Relaxed structures: P42/mnm IrO2(110) on Pm-3m NiAl(110)

3 cells of IrO2(110) on 5 of NiAl(110), with [1-11] along [1-1-2]; the film is strained by +1.1% and −4.7% in the plane and +0.4% along its normal. The learned potential PET-MAD placed the film on the substrate, for up to three pairs of terminations. DFT then relaxed up to 6 Å on each side of the interface, with the rest of the substrate held and the rest of the film rigid, and the same atoms of each slab alone.

The interface (30 Al, 24 Ir, 30 Ni and 48 O atoms), relaxed in r2SCAN+rVV10:
132
Lattice="-5.7145 4.0408 0 -2.8572 -8.0815 0 0 0 38.4" pbc="T T F"
Al -7.144 -4.037 7.457
Al -4.286 -4.037 7.457
Al -1.429 -4.037 7.457
Al -4.286 0.004 7.457
Al -1.429 0.003 7.457
Ni -5.715 -6.059 7.595
Ni -2.857 -6.059 7.595
Ni -5.715 -2.018 7.595
Ni -2.857 -2.018 7.595
Ni -5.715 2.023 7.595
Al -4.287 -6.061 9.517
Al -7.144 -2.02 9.517
Al -4.287 -2.02 9.517
Al -1.429 -2.02 9.517
Al -4.287 2.02 9.517
Ni -5.715 -4.041 9.572
Ni -2.858 -4.041 9.572
Ni -5.715 0 9.572
Ni -2.858 0 9.572
Ni -0.001 0 9.572
Ni -2.857 -6.061 11.54
Al -7.144 -4.041 11.549
Al -4.286 -4.041 11.549
Al -1.429 -4.041 11.549
Ni -5.714 -2.021 11.54
Ni -2.857 -2.021 11.54
Al -4.286 0 11.549
Al -1.429 0 11.549
Ni -5.714 2.02 11.54
Ni -2.857 2.02 11.54
Ni -2.868 -4.075 13.543
Ni -5.703 0.003 13.511
Ni -2.843 -0.012 13.522
Al -4.307 -6.06 13.613
Ni -5.715 -4.032 13.573
Al -7.13 -2.025 13.569
Al -4.273 -2.031 13.575
Al -1.425 -2.026 13.583
Ni -0.014 0.006 13.584
Al -4.292 2.031 13.593
Al -7.102 -0.002 15.493
Al -4.273 0.007 15.484
Ni -2.763 -6.088 15.646
Al -7.151 -4.019 15.589
Al -4.257 -4.043 15.56
Ni -5.68 -1.994 15.642
Ni -2.84 -2.033 15.648
Al -1.5 0.023 15.563
Ni -5.74 2.046 15.697
Ni -3.02 2.068 15.762
Ni -5.627 -0.023 17.341
Al -4.276 -6.04 17.449
Ni -2.693 -3.972 17.392
Ni -5.656 -3.983 17.471
Ni -3.001 -0.052 17.492
Ni -0.118 0.051 17.456
Al -7.051 -2.136 17.829
Al -4.26 -2.105 17.781
Al -1.464 -1.913 17.826
Al -4.372 2.356 17.968
O -4.416 0.774 18.887
O -1.716 -4.774 18.951
O -4.472 -6.003 19.166
O -1.151 -2.317 19.626
O -6.831 -5.029 19.744
Ir -5.907 -3.25 20.05
Ir -3.105 -1.903 20.049
Ir -0.218 -0.564 19.997
O -3.989 -3.644 20.151
Ir -5.921 0.071 20.216
O -7.85 -2.915 20.299
Ir -3.053 1.411 20.333
Ir -3.077 -5.297 20.354
O -2.131 -0.245 20.356
O -4.993 -1.577 20.593
O -4.516 -5.956 21.539
O -1.622 -4.575 21.465
O -4.537 0.794 21.452
O -5.896 -3.414 22.165
O -2.994 -2.074 22.178
O -5.872 3.322 22.155
O -2.531 -6.423 23.391
Ir -4.473 -6.055 23.444
O -3.545 -4.344 23.447
Ir -7.328 -4.045 23.387
Ir -4.468 -2.694 23.385
Ir -1.606 -1.344 23.387
O -5.39 -1.038 23.402
Ir -7.319 -0.66 23.416
O -2.537 0.309 23.39
Ir -4.478 0.678 23.41
O -6.403 1.045 23.444
O -3.552 2.386 23.444
O -5.894 -3.371 24.626
O -3.037 -2.024 24.626
O -5.894 3.364 24.626
O -4.465 -6.063 25.37
O -7.323 -0.675 25.37
O -4.465 0.672 25.37
Ir -3.036 -5.391 26.593
O -6.814 -5.085 26.591
O -3.957 -3.738 26.591
Ir -5.892 -3.372 26.597
O -7.83 -3.006 26.605
O -1.1 -2.392 26.591
Ir -3.035 -2.025 26.597
O -4.973 -1.659 26.605
O -2.116 -0.312 26.605
Ir -5.893 -0.003 26.593
Ir -3.036 1.344 26.593
Ir -5.892 3.362 26.597
O -4.468 -6.056 27.791
O -7.325 -0.669 27.791
O -4.468 0.678 27.791
O -5.886 -3.388 28.552
O -3.029 -2.041 28.552
O -5.886 3.347 28.552
Ir -4.464 -6.066 29.718
Ir -7.321 -0.678 29.718
Ir -4.464 0.668 29.718
O -2.533 -6.426 29.801
Ir -7.322 -4.045 29.81
Ir -4.464 -2.698 29.81
Ir -1.607 -1.351 29.81
O -5.39 -1.038 29.801
O -2.533 0.309 29.801
O -3.537 -4.362 29.875
O -6.394 1.025 29.875
O -3.537 2.372 29.875
O -5.906 -3.346 30.964
O -3.049 -1.999 30.964
O -5.906 3.389 30.964

The strained slab of P42/mnm IrO2(110) alone (24 Ir and 48 O atoms), relaxed in r2SCAN+rVV10:
72
Lattice="-5.7145 4.0408 0 -2.8572 -8.0815 0 0 0 25.6" pbc="T T F"
O -4.444 -6.084 6.814
O -7.301 -0.696 6.814
O -4.444 0.65 6.814
O -7.793 -3.052 7.939
O -4.935 -1.705 7.939
O -2.078 -0.359 7.939
Ir -3.004 -5.435 7.988
O -6.782 -5.123 8.031
O -3.925 -3.776 8.031
O -1.068 -2.43 8.031
Ir -5.862 -0.047 7.988
Ir -3.004 1.3 7.988
Ir -5.858 -3.414 8.077
Ir -3.001 -2.067 8.077
Ir -5.858 3.32 8.077
O -4.429 -6.115 9.228
O -7.287 -0.727 9.228
O -4.43 0.62 9.228
O -5.894 -3.342 9.996
O -3.037 -1.995 9.996
O -5.894 3.393 9.996
O -2.514 -6.434 11.213
Ir -4.446 -6.074 11.187
O -3.525 -4.361 11.169
Ir -7.306 -4.051 11.207
Ir -4.449 -2.704 11.207
Ir -1.591 -1.357 11.207
O -5.371 -1.046 11.213
Ir -7.304 -0.686 11.187
O -2.514 0.301 11.213
Ir -4.446 0.661 11.187
O -6.382 1.026 11.169
O -3.525 2.373 11.169
O -5.876 -3.381 12.425
O -3.018 -2.034 12.425
O -5.876 3.354 12.425
O -4.447 -6.073 13.168
O -7.304 -0.685 13.168
O -4.447 0.662 13.168
Ir -3.018 -5.401 14.392
O -6.796 -5.095 14.39
O -3.939 -3.748 14.39
Ir -5.874 -3.382 14.396
O -7.812 -3.016 14.404
O -1.081 -2.401 14.39
Ir -3.016 -2.035 14.396
O -4.955 -1.669 14.404
O -2.098 -0.322 14.404
Ir -5.875 -0.013 14.392
Ir -3.018 1.334 14.392
Ir -5.874 3.353 14.396
O -4.45 -6.066 15.59
O -7.307 -0.678 15.59
O -4.45 0.669 15.59
O -5.868 -3.398 16.351
O -3.01 -2.051 16.351
O -5.868 3.337 16.351
Ir -4.445 -6.076 17.516
Ir -7.303 -0.688 17.516
Ir -4.445 0.659 17.516
O -2.514 -6.436 17.599
Ir -7.303 -4.055 17.609
Ir -4.446 -2.708 17.609
Ir -1.589 -1.361 17.609
O -5.372 -1.048 17.599
O -2.514 0.299 17.599
O -3.519 -4.372 17.674
O -6.376 1.016 17.674
O -3.519 2.363 17.674
O -5.888 -3.355 18.763
O -3.03 -2.008 18.763
O -5.888 3.379 18.763
